Relaxed crystal structures

TmSc3O6 (F-43m), relaxed in r2SCAN:
{"group": "F-43m", "cell": {"a": 10.036}, "sites": [["Tm", "4a", 0, 0, 0], ["Tm", "4b", 0.5, 0.5, 0.5], ["Sc", "24g", 0.0126, 0.25, 0.25], ["O", "16e", 0.1159, 0.1159, 0.1159], ["O", "16e", 0.3724, 0.3724, 0.3724], ["O", "16e", 0.6452, 0.6452, 0.6452]]}

TmSc3O6 (Ia-3), relaxed in r2SCAN:
{"group": "Ia-3", "cell": {"a": 9.976}, "sites": [["Tm", "8b", 0.25, 0.25, 0.25], ["Sc", "24d", 0.9681, 0, 0.25], ["O", "48e", 0.3963, 0.1497, 0.3817]]}

TmSc3O6 (Ibca), relaxed in r2SCAN:
{"group": "Ibca", "cell": {"a": 10, "b": 9.98, "c": 9.956}, "sites": [["Sc", "8b", 0.25, 0.25, 0.25], ["Tm", "8c", 0.966, 0, 0.25], ["Sc", "8d", 0.25, 0.9618, 0], ["Sc", "8e", 0, 0.25, 0.9657], ["O", "16f", 0.3889, 0.1593, 0.3828], ["O", "16f", 0.3765, 0.3873, 0.1512], ["O", "16f", 0.1546, 0.3808, 0.3948]]}

TmSc3O6 (P-1), relaxed in r2SCAN:
{"group": "P-1", "cell": {"a": 6.348, "b": 6.271, "c": 6.258, "alpha": 91.66, "beta": 91.73, "gamma": 91.72}, "sites": [["Sc", "1a", 0, 0, 0], ["Sc", "1h", 0.5, 0.5, 0.5], ["Tm", "2i", 0.2483, 0.4319, 0.9382], ["Sc", "2i", 0.9402, 0.2475, 0.4358], ["Sc", "2i", 0.4318, 0.9444, 0.2486], ["O", "2i", 0.3149, 0.0871, 0.9638], ["O", "2i", 0.9706, 0.3109, 0.1091], ["O", "2i", 0.1002, 0.9614, 0.3164], ["O", "2i", 0.4273, 0.6022, 0.1904], ["O", "2i", 0.1853, 0.4273, 0.5783], ["O", "2i", 0.5897, 0.1857, 0.421]]}

TmSc3O6 (P21/m), relaxed in r2SCAN:
{"group": "P2_1/m", "cell": {"a": 5.58, "b": 7.858, "c": 5.289, "beta": 89.34}, "sites": [["Tm", "2e", 0.0643, 0.25, 0.981], ["Sc", "2e", 0.5535, 0.25, 0.5175], ["Sc", "2c", 0, 0, 0.5], ["Sc", "2b", 0.5, 0, 0], ["O", "2e", 0.4365, 0.25, 0.1557], ["O", "2e", 0.918, 0.25, 0.3684], ["O", "4f", 0.3145, 0.0805, 0.6842], ["O", "4f", 0.8137, 0.068, 0.82]]}

TmSc3O6 (R3), relaxed in r2SCAN:
{"group": "R3", "cell": {"a": 5.414, "c": 14.334}, "sites": [["Tm", "3a", 0, 0, 0.359], ["Sc", "3a", 0, 0, 0.144], ["Sc", "3a", 0, 0, 0.6414], ["Sc", "3a", 0, 0, 0.8531], ["O", "9b", 0.3007, -0.0053, 0.246], ["O", "9b", 0.698, -0.0222, 0.7478]]}

TmSc3O6 (Pcca), relaxed in r2SCAN:
{"group": "Pcca", "cell": {"a": 9.96, "b": 9.992, "c": 9.976}, "sites": [["Tm", "4d", 0.25, 0, 0.9693], ["Tm", "4c", 0, 0.9642, 0.25], ["Sc", "4e", 0.25, 0.5, 0.0388], ["Sc", "4c", 0, 0.4637, 0.25], ["Sc", "8f", 0.9637, 0.2572, -0.0012], ["Sc", "8f", 0.2499, 0.2571, 0.2541], ["O", "8f", 0.3899, 0.3847, 0.1564], ["O", "8f", 0.3827, 0.1613, 0.3944], ["O", "8f", 0.1527, 0.3962, 0.384], ["O", "8f", 0.8921, 0.8725, 0.6495], ["O", "8f", 0.8813, 0.6527, 0.8884], ["O", "8f", 0.6582, 0.88, 0.8758]]}

TmSc3O6 (I212121), relaxed in r2SCAN:
{"group": "I2_12_12_1", "cell": {"a": 9.962, "b": 9.98, "c": 9.991}, "sites": [["Tm", "4b", 0.25, 0.4686, 0], ["Tm", "4c", 0, 0.25, 0.9635], ["Sc", "4b", 0.25, 0.9627, 0], ["Sc", "4c", 0, 0.25, 0.4647], ["Sc", "4a", 0.9675, 0, 0.25], ["Sc", "4a", 0.4604, 0, 0.25], ["Sc", "8d", 0.248, 0.2483, 0.2534], ["O", "8d", 0.3906, 0.1544, 0.3823], ["O", "8d", 0.3823, 0.3906, 0.1615], ["O", "8d", 0.1494, 0.3749, 0.3897], ["O", "8d", 0.6086, 0.8487, 0.6252], ["O", "8d", 0.6192, 0.6069, 0.8474], ["O", "8d", 0.8392, 0.6158, 0.6132]]}

TmSc3O6 (C2), relaxed in r2SCAN:
{"group": "C2", "cell": {"a": 14.123, "b": 9.96, "c": 14.122, "beta": 89.98}, "sites": [["Tm", "2a", 0, 0.971, 0], ["Tm", "2a", 0, 0.465, 0], ["Tm", "4c", 0.2671, 0.0033, 0.9808], ["Tm", "4c", 0.1081, 0.2533, 0.8521], ["Tm", "4c", 0.1415, 0.7514, 0.8873], ["Sc", "2b", 0, 0.4643, 0.5], ["Sc", "2b", 0, 0.9663, 0.5], ["Sc", "4c", 0.7684, 0.0012, 0.4823], ["Sc", "4c", 0.6067, 0.2515, 0.3596], ["Sc", "4c", 0.6436, 0.7526, 0.3956], ["Sc", "4c", 0.0195, 0.0021, 0.2383], ["Sc", "4c", 0.5175, 0.0025, 0.7256], ["Sc", "4c", 0.7479, 0.0382, 0.2556], ["Sc", "4c", 0.7496, 0.5371, 0.2572], ["Sc", "4c", 0.1257, 0.2526, 0.1334], ["Sc", "4c", 0.6246, 0.251, 0.621], ["Sc", "4c", 0.3756, 0.2539, 0.87], ["Sc", "4c", 0.8749, 0.2507, 0.3785], ["O", "4c", 0.2415, 0.3847, 0.1545], ["O", "4c", 0.7429, 0.3827, 0.645], ["O", "4c", 0.3975, 0.1256, 0.9901], ["O", "4c", 0.898, 0.1198, 0.494], ["O", "4c", 0.006, 0.6203, 0.599], ["O", "4c", 0.511, 0.6236, 0.1094], ["O", "4c", 0.8514, 0.8837, 0.7514], ["O", "4c", 0.3518, 0.8857, 0.2657], ["O", "4c", 0.1203, 0.1558, 0.2673], ["O", "4c", 0.6195, 0.1517, 0.7525], ["O", "4c", 0.5077, 0.3518, 0.8621], ["O", "4c", 0.0113, 0.3462, 0.3731], ["O", "4c", 0.1298, 0.8491, 0.4884], ["O", "4c", 0.6309, 0.8395, 0.994], ["O", "4c", 0.7438, 0.6578, 0.8717], ["O", "4c", 0.2383, 0.6559, 0.3827], ["O", "4c", 0.0132, 0.397, 0.1494], ["O", "4c", 0.5112, 0.3907, 0.6401], ["O", "4c", 0.3942, 0.1128, 0.7567], ["O", "4c", 0.8919, 0.1059, 0.2675], ["O", "4c", 0.2386, 0.6131, 0.6033], ["O", "4c", 0.7367, 0.6081, 0.1159], ["O", "4c", 0.8584, 0.8897, 0.9866], ["O", "4c", 0.3568, 0.8929, 0.4886]]}

TmSc3O6 (Pnma), relaxed in r2SCAN:
{"group": "Pnma", "cell": {"a": 9.325, "b": 9.265, "c": 11.02}, "sites": [["Tm", "8d", 0.7567, 0.5639, 0.6544], ["Sc", "4c", 0.4123, 0.25, 0.0988], ["Sc", "8d", 0.4183, 0.5843, 0.1087], ["Sc", "4c", 0.436, 0.25, 0.6317], ["Sc", "8d", 0.429, 0.5871, 0.6064], ["O", "4c", 0.2097, 0.25, 0.1865], ["O", "8d", 0.206, 0.5705, 0.1732], ["O", "4c", 0.1278, 0.25, 0.4666], ["O", "8d", 0.1261, 0.5731, 0.4763], ["O", "4c", 0.5239, 0.25, 0.7904], ["O", "8d", 0.5237, 0.5849, 0.7838], ["O", "4c", 0.4123, 0.25, 0.4266], ["O", "8d", 0.4201, 0.5735, 0.4207]]}

TmSc3O6 (R3), relaxed in r2SCAN:
{"group": "R3", "cell": {"a": 14.157, "c": 8.58}, "sites": [["Tm", "3a", 0, 0, 0], ["Tm", "9b", 0.0112, 0.2395, 0.0209], ["Sc", "9b", 0.0017, 0.5047, 0.9978], ["Sc", "9b", 0.0691, 0.8917, 0.6389], ["Sc", "9b", 0.1034, 0.678, 0.6398], ["Sc", "9b", 0.1773, 0.0712, 0.3593], ["O", "9b", 0.0044, 0.5284, 0.7521], ["O", "9b", 0.0062, 0.2715, 0.269], ["O", "9b", 0.0609, 0.6673, 0.3996], ["O", "9b", 0.0619, 0.9016, 0.3896], ["O", "9b", 0.0774, 0.158, 0.877], ["O", "9b", 0.1504, 0.3377, 0.5733], ["O", "9b", 0.1607, 0.0904, 0.1189], ["O", "9b", 0.1646, 0.0635, 0.6102]]}
